Relaxed structures: Pt3Y on amorphous Al2O3

The learned potential PET-MAD made the oxide and the electrode by melting and quenching. DFT then relaxed the atoms toward forces of 0.1 eV/Å.

A periodic stack of oxide and electrode (Al58O87Pt47Y15), relaxed in r2SCAN:
207
Lattice="10.5 0 0 0 10.5 0 0 0 26.9047" pbc="T T T"
Al 2.179 6.488 0.096
O 8.447 2.767 0.238
O 6.123 6.997 0.393
Al 1.239 3.249 0.496
Al 8.049 10.446 0.539
Al 4.456 1.592 0.597
O 3.002 2.661 0.606
O 0.546 6.911 0.564
O 8.617 8.659 0.668
O 8.741 6.061 0.771
Al 4.867 6.016 1.167
O 0.545 1.552 1.314
O 10.324 4.096 1.306
Al 7.155 8.003 1.392
O 2.095 9.593 1.383
O 6.58 9.637 1.547
O 3.261 6.605 1.588
Al 10.191 5.8 1.867
Al 8.908 2.638 1.985
O 8.284 0.906 2.058
O 5.461 1.619 2.071
O 7.554 3.674 2.632
O 5.52 5.266 2.584
Al 6.58 0.305 2.861
Al 0.47 1.163 3.005
O 7.079 7.265 2.995
Al 1.892 9.633 3.046
O 0.887 6.362 3.065
Al 7.389 5.405 3.198
Al 2.568 6.687 3.188
Al 6.122 2.789 3.258
O 9.131 5.71 3.45
O 0.116 9.944 3.44
O 10.061 2.541 3.533
O 2.131 0.832 3.666
O 2.54 8.289 3.96
O 5.655 9.62 4.084
O 6.861 1.484 4.227
O 3.082 5.362 4.189
O 4.823 3.366 4.277
Al 4.896 5.158 4.285
Al 6.249 7.959 4.375
Al 10.385 6.281 4.539
O 6.734 5.059 4.835
O 4.965 6.875 4.938
Al 10.304 3.2 5.197
Al 10.282 9.554 5.15
O 0.565 4.871 5.423
O 0.184 7.814 5.364
Al 2.158 1.007 5.467
Al 4.944 10.249 5.659
O 8.89 10.409 5.744
O 3.896 1.19 5.793
O 8.674 3.028 5.798
Al 2.342 5.085 5.823
O 7.255 7.997 5.799
Al 2.133 8.347 5.767
Al 7.52 1.552 5.949
O 1.042 2.224 5.899
O 1.385 9.956 5.894
Al 4.6 2.844 5.98
Al 7.447 4.239 6.249
O 3.884 8.952 6.247
O 6.432 0.126 6.471
O 6.288 2.893 6.485
O 3.53 4.074 6.519
O 2.633 6.761 6.46
Al 4.376 7.274 6.59
Al 7.733 9.485 6.702
O 8.131 5.46 7.264
Al 7.355 6.998 7.384
O 5.598 6.982 7.788
O 8.238 8.414 7.983
Pt 0.497 2.06 8.222
Pt 8.345 1.652 8.783
Pt 5.725 2.861 9.139
Pt 3.786 9.78 9.212
Pt 6.199 0.264 9.457
Y 9.989 4.619 9.527
Y 8.933 9.616 9.676
Y 2.942 2.146 9.817
Pt 1.233 10.276 9.855
Y 5.149 7.272 10.056
Pt 2.117 5.576 10.256
Pt 0.362 7.534 10.342
Pt 6.909 4.901 10.358
Pt 10.336 1.977 10.722
Pt 4.403 4.184 11.022
Pt 8.381 6.858 11.162
Pt 2.75 8.288 11.219
Y 6.878 2.084 11.488
Pt 6.881 9.086 11.608
Pt 4.55 10.474 11.629
Pt 1.654 3.585 12.079
Pt 9.185 3.951 12.232
Pt 9.639 9.002 12.307
Y 1.69 0.198 12.626
Pt 3.259 5.977 12.653
Y 0.378 6.3 12.813
Pt 3.782 2.124 12.947
Pt 9.245 1.127 13.04
Y 6.25 5.347 12.996
Pt 4.876 8.135 13.057
Pt 6.19 0.428 13.722
Pt 2.17 8.129 14.116
Pt 7.618 2.955 14.271
Y 7.77 8.394 14.399
Pt 2.916 4.088 14.552
Y 0.203 3.066 14.66
Pt 8.872 5.364 14.652
Pt 10.426 9.791 14.704
Pt 4.279 6.495 15.041
Pt 5.23 2.521 15.251
Pt 2.755 1.415 15.385
Y 4.395 9.537 15.425
Pt 8.131 0.512 15.545
Pt 0.042 7.276 15.647
Pt 6.384 4.922 15.747
Pt 0.14 1.142 16.615
Pt 1.733 9.222 16.586
Pt 8.109 6.883 16.771
Pt 4.081 4.476 16.936
Pt 10.337 4.989 16.997
Pt 1.819 3.25 17.29
Pt 5.48 6.966 17.338
Pt 6.712 9.306 17.266
Y 2.38 6.632 17.363
Y 7.867 3.811 17.642
Y 5.023 1.434 17.822
Y 9.683 9.102 17.915
Pt 2.368 0.783 18.06
Pt 8.227 1.047 18.166
Pt 4.192 9.156 18.237
Pt 10.12 2.802 18.73
O 1.857 6.043 19.381
Pt 1.841 9.113 19.401
O 7.479 4.615 19.702
O 5.545 1.925 19.816
O 9.412 7.931 19.781
O 4.601 4.481 19.88
Al 6.067 5.598 20.112
Al 0.441 6.97 20.101
Al 7.048 0.984 20.275
O 6.518 7.293 20.27
Al 9.081 4.203 20.442
Al 3.062 5.246 20.397
O 10.198 5.552 20.845
Al 8.013 8.164 20.809
Al 5.452 8.803 20.818
O 7.081 9.734 20.785
Al 5.476 3.214 21.064
O 1.318 8.064 21.196
O 4.33 10.057 21.256
O 3.702 6.611 21.368
O 2.179 4.307 21.634
O 7.049 2.177 21.662
O 5.877 4.917 21.876
O 9.132 3.895 22.237
O 4.325 2.493 22.307
Al 0.434 4.84 22.346
Al 3.988 0.653 22.475
Al 2.374 7.308 22.454
O 8.408 7.848 22.534
O 5.618 8.027 22.469
Al 5.077 6.301 22.712
Al 2.531 3.042 22.927
O 2.309 1.09 23.018
Al 8.009 2.764 22.991
O 0.75 6.529 23.116
O 0.92 3.522 23.464
Al 9.942 7.757 23.47
O 2.659 8.829 23.528
Al 6.892 8.124 23.709
O 10.384 9.61 23.654
O 3.625 6.478 23.782
Al 1.571 10.183 23.854
O 4.912 0.733 24.036
O 9.164 1.743 23.982
Al 5.013 2.503 24.162
O 6.378 6.423 24.209
O 6.746 2.881 24.261
O 7.425 9.758 24.299
O 3.506 3.423 24.439
Al 9.009 0.003 24.476
Al 10.279 3.054 24.646
Al 3.802 7.971 24.62
O 5.338 8.639 25.039
O 9.289 7.557 25.056
O 9.544 4.471 25.225
Al 5.796 10.305 25.29
O 1.683 10.345 25.669
Al 6.135 5.889 25.823
O 0.744 2.365 25.919
Al 6.949 2.688 26.105
O 9.449 0.128 26.221
O 5.111 2.663 26.199
Al 3.556 3.851 26.166
O 2.904 7.883 26.156
O 6.884 0.818 26.318
O 7.027 4.521 26.335
O 4.528 5.32 26.478
Al 0.505 0.777 26.621
O 4.314 0.032 26.694
Al 8.761 4.499 26.733
O 2.033 4.759 26.658
Al 9.527 7.428 26.713
Al 2.86 9.562 26.775

A periodic stack of oxide and electrode (Al58O87Pt47Y15), relaxed in r2SCAN:
207
Lattice="10.5 0 0 0 10.5 0 0 0 26.7455" pbc="T T T"
O 9.979 1.255 0.019
O 7.23 2.981 0.236
O 6.867 8.029 0.365
O 2.239 10.253 0.357
O 2.45 2.203 0.629
Al 2.223 8.309 0.616
Al 8.33 1.676 0.788
O 4.106 8.407 0.799
Al 0.421 10.335 0.875
Al 6.902 4.736 1.036
O 5.129 4.031 1.091
O 0.186 3.564 1.26
Al 1.387 5.053 1.295
O 2.265 6.732 1.464
O 0.737 8.735 1.704
Al 2.566 1.043 1.993
O 10.385 5.841 1.985
Al 7.173 7.742 2.114
O 6.456 6.145 2.157
O 0.846 0.82 2.435
O 8.608 1.256 2.419
Al 9.636 4.301 2.44
Al 4.066 3.738 2.491
O 7.9 4.298 2.451
Al 4.435 8.77 2.498
O 2.598 4.672 2.6
Al 0.025 7.447 2.669
O 6.151 9.001 2.932
O 8.764 7.814 2.97
O 3.564 10.224 2.979
O 3.581 2.139 3.082
Al 2.691 6.368 3.121
Al 10 1.517 3.407
O 4.084 7.344 3.527
Al 6.755 5.082 3.731
O 9.958 3.268 3.833
O 5.04 4.394 3.841
O 1.28 7.025 3.956
Al 4.056 0.926 4.276
O 5.844 0.956 4.568
Al 6.357 9.751 4.577
O 9.185 5.753 4.741
O 6.746 6.696 4.676
Al 8.466 7.372 4.78
O 9.869 0.793 5.039
O 7.331 3.804 5.001
Al 5.076 7.201 5.052
Al 9.094 4.103 5.169
O 7.834 9.148 5.234
O 2.409 4.059 5.261
Al 4.08 4.37 5.418
O 5.009 8.938 5.479
Al 6.422 2.398 5.605
O 10.019 8.125 5.56
Al 1.05 7.218 5.705
Al 9.412 9.739 5.82
O 3.382 0.608 5.892
O 4.352 5.977 5.983
O 4.792 2.897 6.161
O 2.285 8.249 6.436
O 10.072 3.326 6.45
O 7.615 1.685 6.63
Al 1.289 4.094 6.577
Al 9.405 1.662 6.657
Al 3.602 9.421 6.669
O 1.088 5.866 6.86
Al 3.587 1.931 7.216
O 9.394 0.021 7.372
O 2.08 2.861 7.616
Pt 4.633 6.185 8.336
Y 7.39 0.313 8.511
Y 2 7.174 8.589
Pt 4.792 9.041 8.886
Pt 2.408 10.245 8.852
Pt 7.151 5.682 9.213
Pt 4.672 1.212 9.277
Pt 9.347 4.235 9.571
Pt 9.472 6.917 9.566
Pt 6.932 2.966 9.661
Pt 4.45 3.917 9.713
Pt 0.185 9.285 9.749
Y 1.774 2.679 9.834
Pt 7.222 8.255 9.793
Pt 9.399 1.718 9.985
Pt 0.87 5.488 10.722
Y 5.02 6.722 10.939
Pt 8.536 10.018 11.274
Y 3.023 9.755 11.467
Pt 5.82 10.19 11.506
Pt 0.569 0.62 11.722
Pt 4.204 1.963 11.843
Y 8.357 5.455 11.931
Pt 2.906 4.337 12.002
Pt 5.748 4.261 12.115
Y 7.44 2.001 12.242
Pt 2.476 7.039 12.161
Pt 10.244 3.181 12.286
Pt 7.245 7.988 12.488
Y 10.402 8.248 12.495
Pt 0.557 5.469 13.414
Pt 4.696 8.151 13.398
Pt 4.261 0.297 13.914
Pt 9.717 1.031 13.992
Y 2.049 2.398 14.026
Pt 1.622 10.088 14.117
Pt 5.085 2.798 14.304
Y 4.06 5.55 14.346
Pt 6.832 4.846 14.554
Pt 8.514 6.961 14.575
Y 7.017 9.815 14.563
Pt 1.714 7.451 14.836
Pt 7.498 2.003 15.146
Y 9.502 3.867 15.104
Pt 9.782 9.225 15.321
Pt 3.66 8.895 15.837
Pt 1.568 4.933 15.863
Pt 6.059 7.217 16.03
Pt 3.287 0.882 16.618
Pt 3.554 3.498 16.615
Pt 10.331 6.908 16.651
Pt 9.345 0.895 16.801
Pt 1.051 2.343 16.869
Pt 3.59 6.415 16.858
Pt 5.708 2.013 16.988
Pt 7.975 5.597 16.998
Pt 5.775 9.878 16.966
Y 1.293 9.447 17.354
Y 8.079 8.477 17.601
Pt 10.204 4.435 17.735
Pt 7.951 3.064 17.771
Y 5.478 4.738 18.114
Al 3.015 0.949 19.19
O 1.669 10.252 19.375
O 4.342 2.162 19.644
O 7.905 8.759 19.76
O 7.236 1.057 20.015
Al 8.563 2.569 20.131
O 4.393 10.214 20.139
O 1.944 2.259 20.25
O 4.691 4.684 20.211
O 9.724 1.216 20.32
Al 5.517 1.074 20.372
Al 3.455 3.358 20.63
Al 8.467 10.322 20.553
Al 0.651 0.231 20.716
O 9.662 3.979 20.668
O 5.572 7.466 20.721
Al 7.398 7.498 20.86
Al 0.805 3.456 20.997
O 2.149 4.653 21.148
O 7.312 5.688 21.09
Al 4.372 8.753 21.142
O 9.972 9.468 21.232
Al 5.518 5.767 21.261
O 2.797 8.243 21.606
O 7.89 2.864 21.893
O 5.536 1.541 22.081
Al 8.376 4.584 22.116
O 1.477 0.228 22.329
O 7.849 10.408 22.299
O 7.945 7.944 22.44
O 3.736 3.274 22.468
Al 3.112 4.924 22.615
Al 7.193 1.472 22.7
O 0.698 2.89 22.739
O 5.239 9.193 22.723
O 4.719 5.714 22.844
Al 1.758 8.958 22.786
Al 9.25 9.296 22.898
O 9.666 5.155 23.196
Al 4.8 2.338 23.548
O 0.213 8.381 23.501
Al 6.742 8.628 23.548
Al 0.795 1.315 23.57
Al 0.506 4.266 23.831
O 7.304 4.835 23.754
O 9.783 0.461 23.941
O 2.029 5.254 23.947
Al 4.171 9.84 23.975
O 2.681 9.124 24.244
O 3.845 1.036 24.332
O 6.502 1.498 24.341
Al 5.691 5.437 24.407
O 6.368 7.22 24.655
O 8.129 9.08 24.66
O 5.054 3.699 24.871
Al 8.738 5.033 24.883
O 1.52 1.853 25.099
Al 0.178 7.928 25.192
O 10.093 3.83 25.3
O 5.352 9.443 25.281
O 9.398 6.729 25.376
Al 2.619 5.89 25.547
Al 9.103 10.47 25.505
O 4.351 6.308 25.616
Al 6.126 0.469 25.734
Al 7.805 7.348 25.766
O 1.691 7.381 25.886
Al 2.975 1.174 25.989
Al 5.207 7.84 26.201
O 10.225 9.308 26.224
O 7.482 5.507 26.27
O 1.905 4.583 26.443
O 7.659 0.355 26.538
Al 0.794 2.886 26.473
Al 5.496 2.995 26.457
O 4.855 1.356 26.614

A periodic stack of oxide and electrode (Al58O87Pt47Y15), relaxed in r2SCAN:
207
Lattice="10.5 0 0 0 10.5 0 0 0 27.5064" pbc="T T T"
O 8.239 8.105 0.188
O 0.323 0.436 0.3
O 5.758 0.025 0.443
O 5.565 7.283 0.447
O 8.012 1.719 0.465
Al 6.45 8.8 0.481
Al 6.383 5.786 0.74
Al 9.273 6.877 0.951
Al 9.5 1.177 1.17
Al 1.79 1.169 1.379
Al 3.376 5.89 1.397
O 5.001 4.979 1.648
Al 1.632 8.433 1.617
Al 6.839 0.751 1.803
O 7.874 6.05 1.79
O 0.247 7.265 1.921
O 2.779 2.363 2.137
O 6.76 9.351 2.205
O 0.221 1.822 2.333
O 2.129 5.027 2.304
O 3.026 7.496 2.301
O 1.877 10.072 2.343
O 5.971 2.131 2.41
O 8.546 0.593 2.574
Al 5.368 3.647 2.914
Al 0.853 5.847 3.268
Al 2.369 3.403 3.424
Al 7.924 5.722 3.516
Al 9.74 1.185 3.689
O 9.645 5.35 3.692
O 6.744 4.404 3.94
Al 6.639 8.862 3.851
Al 1.89 0.116 4.043
O 4.016 3.944 4.075
Al 3.21 7.727 4.1
O 5.058 8.094 4.215
O 7.581 7.308 4.294
O 1.199 4.335 4.435
O 1.422 7.103 4.464
O 2.277 1.734 4.619
O 0.157 10.404 4.572
O 9.363 2.52 4.731
O 2.873 9.388 4.839
Al 10.058 4.157 5.042
O 6.947 10.156 4.975
O 3.721 6.472 5.497
Al 6.953 4.022 5.725
Al 3.967 4.719 5.66
O 4.97 1.793 5.798
O 8.332 5.203 5.87
Al 5.098 7.529 5.867
Al 8.095 7.002 5.982
Al 6.41 0.895 6.08
Al 3.288 1.972 6.051
Al 0.792 7.24 6.132
O 9.581 7.944 6.137
Al 10.226 9.678 6.191
Al 9.259 2.133 6.52
O 7.473 2.444 6.467
O 5.544 4.757 6.5
O 2.862 3.675 6.6
O 10.398 3.48 6.748
Al 2.886 9.537 6.651
O 6.588 7.484 6.842
O 1.256 8.85 6.767
O 9.55 0.522 6.996
O 4.424 8.74 6.979
O 2.762 0.699 7.194
O 0.923 5.939 7.274
Al 1.362 4.189 7.534
O 6.451 0.085 7.671
Al 5.904 8.958 8.041
Y 5.631 5.491 8.686
Y 2.351 0.931 9.378
Y 6.973 1.182 9.521
Y 0.502 6.473 9.587
Pt 3.395 8.339 9.706
Pt 8.162 6.072 9.779
Pt 1.519 3.621 9.899
Pt 3.195 5.712 9.924
Pt 4.216 3.209 10.157
Pt 6.187 8.049 10.184
Pt 0.865 9.27 10.253
Pt 8.775 8.637 10.406
Pt 9.435 3.704 10.483
Pt 9.487 0.844 10.633
Pt 6.857 3.827 10.586
Pt 4.84 10.263 10.831
Pt 5.248 5.835 11.714
Pt 2.973 1.37 12.118
Pt 5.698 1.946 12.141
Pt 0.418 5.099 12.224
Pt 0.579 2.42 12.252
Y 2.75 8.674 12.34
Y 8.055 6.483 12.524
Pt 0.03 7.732 12.487
Y 3.131 4.111 12.597
Pt 8.408 2.3 12.706
Y 7.71 10.11 12.75
Pt 0.31 10.333 12.846
Pt 5.585 8.152 12.887
Pt 6.577 4.218 13.37
Pt 4.584 0.037 13.669
Pt 2.109 6.413 13.909
Pt 0.412 2.963 14.83
Pt 8.681 8.382 14.859
Pt 9.233 0.666 14.966
Y 5.014 6.244 14.986
Pt 0.842 8.556 15.04
Y 1.984 0.737 15.056
Y 5.342 2.371 15.09
Y 10.367 5.634 15.243
Pt 6.149 9.174 15.247
Pt 8.172 3.108 15.316
Pt 7.677 5.722 15.319
Pt 3.461 8.629 15.308
Pt 2.89 4.204 15.408
Pt 7.001 0.871 16.753
Pt 2.017 6.509 16.909
Pt 4.331 0.198 16.994
Pt 10.165 9.687 17.113
Pt 6.441 3.544 17.432
Pt 3.822 2.792 17.468
Pt 1.172 3.686 17.464
Pt 4.421 5.376 17.534
Pt 5.007 7.953 17.467
Pt 7.591 8.819 17.479
Pt 9.012 4.487 17.588
Pt 9.785 7.11 17.618
Pt 1.81 1.108 17.781
Y 9.474 1.746 17.797
Pt 7.03 6.223 17.854
Y 2.266 8.932 18.095
Y 0.609 5.556 19.401
Al 8.495 9.523 19.559
O 8.671 0.801 19.762
O 9.982 8.952 20.439
O 2.165 9.093 20.386
O 6.527 5.932 20.635
Al 7.709 1.918 20.688
O 6.552 3.306 20.739
O 2.524 6.191 20.739
O 4.155 0.923 20.925
O 0.982 1.353 20.988
O 9.35 5.915 20.991
O 4.809 8.508 21.001
Al 0.773 9.986 21.008
Al 7.714 4.745 21.092
O 8.949 3.144 21.152
Al 3.091 7.839 21.19
O 7.691 8.451 21.172
O 3.368 3.28 21.263
Al 6.225 7.45 21.3
O 6.516 0.878 21.409
Al 2.681 1.656 21.43
Al 5.194 2.402 21.404
Al 9.284 7.67 21.438
Al 5.238 10.178 21.592
Al 0.004 2.696 21.793
Al 2.579 4.775 21.803
O 0.799 4.331 21.948
O 0.639 9.738 22.732
O 7.984 5.146 22.9
Al 9.866 5.46 22.857
O 10.289 7.239 22.896
O 2.815 7.726 22.932
O 2.635 1.114 23.128
O 5.796 7.167 23.079
O 5.109 2.539 23.196
O 3.423 5.112 23.319
O 5.036 10.112 23.336
O 10.46 2.081 23.42
Al 4.14 6.727 23.816
Al 1.168 8.186 23.76
Al 1.114 0.535 23.879
Al 6.858 6.011 23.969
Al 4.194 1.184 24.055
Al 4.471 3.885 24.199
O 10.12 4.829 24.529
O 5.47 5.225 24.676
Al 5.198 9.292 24.941
O 1.682 9.541 24.916
O 3.472 2.711 25.033
Al 10.342 3.006 25.001
O 1.468 6.91 25.149
O 8.029 6.608 25.177
O 4.118 7.853 25.246
O 0.867 1.372 25.491
O 4.419 0.247 25.559
O 9.714 9.182 25.652
O 8.763 3.239 25.815
O 6.661 8.982 25.837
Al 8.273 8.288 25.913
Al 8.761 5.103 25.956
Al 2.217 2.353 26.168
O 1.175 3.773 26.193
Al 2.645 7.702 26.243
Al 1.08 5.557 26.285
Al 0.643 9.91 26.364
O 5.714 2.489 26.571
Al 7.332 2.932 26.884
Al 4.741 1.139 27.052
O 7.306 4.748 27.11
O 9.966 5.862 27.098
O 2.608 6.154 27.264
O 2.925 1.333 27.396
O 1.764 8.751 27.383

A periodic stack of oxide and electrode (Al58O87Pt47Y15), relaxed in r2SCAN:
207
Lattice="10.5 0 0 0 10.5 0 0 0 27.114" pbc="T T T"
O 9.109 5.402 0.015
O 8.416 0.1 0.164
Al 5.093 4.826 0.345
O 5.504 3.037 0.53
O 6.102 6.216 0.597
Al 7.893 6.666 0.563
O 3.389 4.964 0.873
O 3.952 8.159 0.892
O 4.744 0.391 0.992
Al 2.301 7.272 1.118
Al 3.1 9.835 1.2
Al 0.912 1.768 1.323
O 0.873 6.011 1.251
Al 7.094 2.859 1.411
O 7.276 8.25 1.436
Al 5.544 7.725 1.745
Al 8.701 0.356 1.847
O 1.76 3.206 1.759
O 1.644 8.818 1.816
O 2.302 0.802 1.918
O 7.142 1.203 2.245
O 8.623 6.375 2.236
O 9.97 1.539 2.325
Al 2.343 4.802 2.415
O 9.462 9.427 2.449
O 7.032 4.161 2.493
Al 5.548 0.431 2.595
Al 10.3 5.968 2.696
O 2.854 6.536 2.733
Al 8.437 8.07 2.838
O 5.385 9.217 2.874
Al 2.879 2.192 3.02
O 5.731 6.797 3.325
O 3.524 3.851 3.406
Al 0.661 8.993 3.4
O 4.45 1.405 3.576
O 0.84 4.911 3.654
Al 6.844 5.429 3.678
O 10.188 7.446 3.741
Al 10.317 1.53 4.101
O 1.55 1.979 4.235
Al 3.283 7.127 4.311
O 7.741 8.093 4.495
O 2.11 8.528 4.481
Al 5.972 8.603 4.463
O 0.021 10.305 4.546
O 8.734 2.105 4.746
O 8.303 5.428 4.84
Al 4.228 4.249 4.997
O 5.973 4.564 5.016
O 6.156 10.42 4.985
O 3.029 5.612 5.305
Al 9.227 7.023 5.292
O 4.437 8.159 5.299
Al 4.858 1.348 5.374
Al 1.295 5.001 5.393
Al 7.532 0.937 5.563
Al 7.646 3.657 5.552
Al 2.126 1.929 5.942
O 6.427 2.24 5.884
O 3.772 2.776 5.875
Al 3.038 9.171 5.884
O 3.327 0.403 5.969
O 0.232 6.184 6.108
O 1.198 3.527 6.349
Al 10.057 10.188 6.293
O 9.868 8.419 6.377
O 8.468 0.163 6.733
O 0.558 1.182 6.68
O 8.802 3.652 6.977
O 2.122 8.429 7.205
Al 0.575 7.496 7.3
Al 10.383 2.797 7.38
Pt 5.201 9.768 8.434
Y 8.295 4.737 8.844
Pt 8.489 7.544 8.826
Pt 5.324 6.968 9.029
Pt 7.725 10.13 9.072
Pt 5.481 4.292 9.233
Pt 3.053 5.44 9.344
Pt 7.075 2.151 9.448
Pt 0.427 6.256 9.397
Y 2.726 8.482 9.352
Pt 9.645 1.394 9.461
Pt 10.446 9.175 9.546
Pt 0.925 3.556 9.63
Y 4.179 1.794 9.686
Pt 1.574 0.945 10.136
Pt 7.377 6.764 11.033
Y 5.742 9.157 11.014
Pt 9.698 4.492 11.366
Pt 6.942 3.854 11.531
Pt 8.609 9.672 11.532
Y 4.79 5.752 11.622
Pt 1.877 5.567 11.739
Pt 2.548 2.824 11.909
Y 10.146 7.253 12.004
Pt 3.33 0.174 12.062
Y 8.81 1.886 12.085
Pt 0.814 9.7 12.083
Pt 3.084 8.049 12.312
Pt 5.229 2.023 12.505
Pt 8.077 5.455 13.25
Pt 6.722 0.096 13.28
Pt 7.455 8.076 13.44
Pt 0.758 1.503 13.542
Pt 3.351 4.635 13.769
Pt 5.865 4.052 14.122
Y 0.44 4.259 14.118
Pt 1.76 6.721 14.367
Pt 2.088 9.559 14.435
Y 4.832 8.723 14.514
Y 9.628 9.704 14.577
Y 3.336 1.851 14.716
Pt 9.42 6.872 15.051
Pt 6.587 6.406 15.345
Pt 8.387 4.132 15.427
Y 6.84 1.656 15.553
Pt 9.726 1.896 15.632
Pt 1.084 0.319 16.59
Y 3.505 5.227 16.578
Pt 2.539 7.862 16.712
Pt 7.788 8.655 16.67
Pt 6.041 4.267 16.814
Pt 0.672 5.559 16.764
Pt 3.682 10.241 16.776
Pt 1.621 2.963 16.937
Pt 0.032 8.358 16.992
Pt 5.201 7.964 17.054
Pt 4.333 2.264 17.325
Pt 6.166 10.485 17.623
Pt 9.585 3.404 17.749
Y 8.285 6.069 17.734
Y 9.196 0.267 18.259
Pt 7.069 2.442 18.251
O 9.544 5.878 19.509
O 0.215 0.27 19.975
O 3.127 0.222 20.128
Al 0.033 7.057 20.411
O 1.55 8.058 20.449
Al 1.654 9.856 20.441
O 8.244 1.386 20.466
Al 9.37 4.417 20.499
O 0.047 3.104 20.898
Al 9.899 1.43 20.984
Al 3.833 1.507 20.995
O 5.268 2.606 20.956
O 7.708 4.062 20.956
O 1.214 5.694 21.08
O 9.375 8.092 21.146
Al 7.018 2.443 21.167
O 6.635 6.962 21.31
O 2.916 3.02 21.396
Al 1.471 3.971 21.56
Al 2.44 6.93 21.689
O 3.744 5.596 21.824
O 3.898 8.041 21.912
Al 4.464 3.937 21.971
Al 7.876 8.123 21.998
O 9.379 5.365 22.111
Al 7.566 5.547 22.148
Al 5.122 6.719 22.309
O 1.808 10.052 22.28
O 4.327 0.631 22.564
O 5.978 4.868 22.607
O 7.308 9.616 22.562
O 9.785 0.821 22.656
Al 3.505 9.57 22.665
O 6.94 1.816 22.934
Al 8.086 0.464 23.226
O 1.09 4.235 23.25
Al 0.137 5.794 23.314
O 1.427 7.126 23.341
O 7.897 6.97 23.402
Al 0.743 0.27 23.474
Al 5.291 1.636 23.678
O 4.607 3.248 23.667
O 5.3 6.648 24.136
O 3.435 8.966 24.341
O 1.376 1.696 24.358
Al 5.424 4.796 24.407
Al 0.624 3.322 24.669
Al 1.816 8.183 24.821
O 9.992 5.534 24.903
Al 6.928 7.036 24.88
O 0.918 9.748 24.885
O 8.355 0.252 24.952
O 9.445 2.904 25.027
O 7.047 5.044 25.219
O 5.087 0.897 25.309
O 6.08 8.907 25.622
Al 4.492 9.635 25.608
Al 8.582 4.316 25.821
O 4.373 4.6 25.828
Al 1.762 0.772 25.875
O 1.261 4.248 26.079
O 8.124 7.671 26.125
Al 7.717 9.437 26.129
Al 9.033 1.483 26.19
O 1.598 7.194 26.303
O 2.984 2.191 26.507
Al 0.333 5.807 26.534
O 2.956 10.1 26.523
Al 2.869 3.955 26.608
O 0.332 1.305 26.835
Al 4.623 1.664 26.892
O 8.142 2.818 27.076
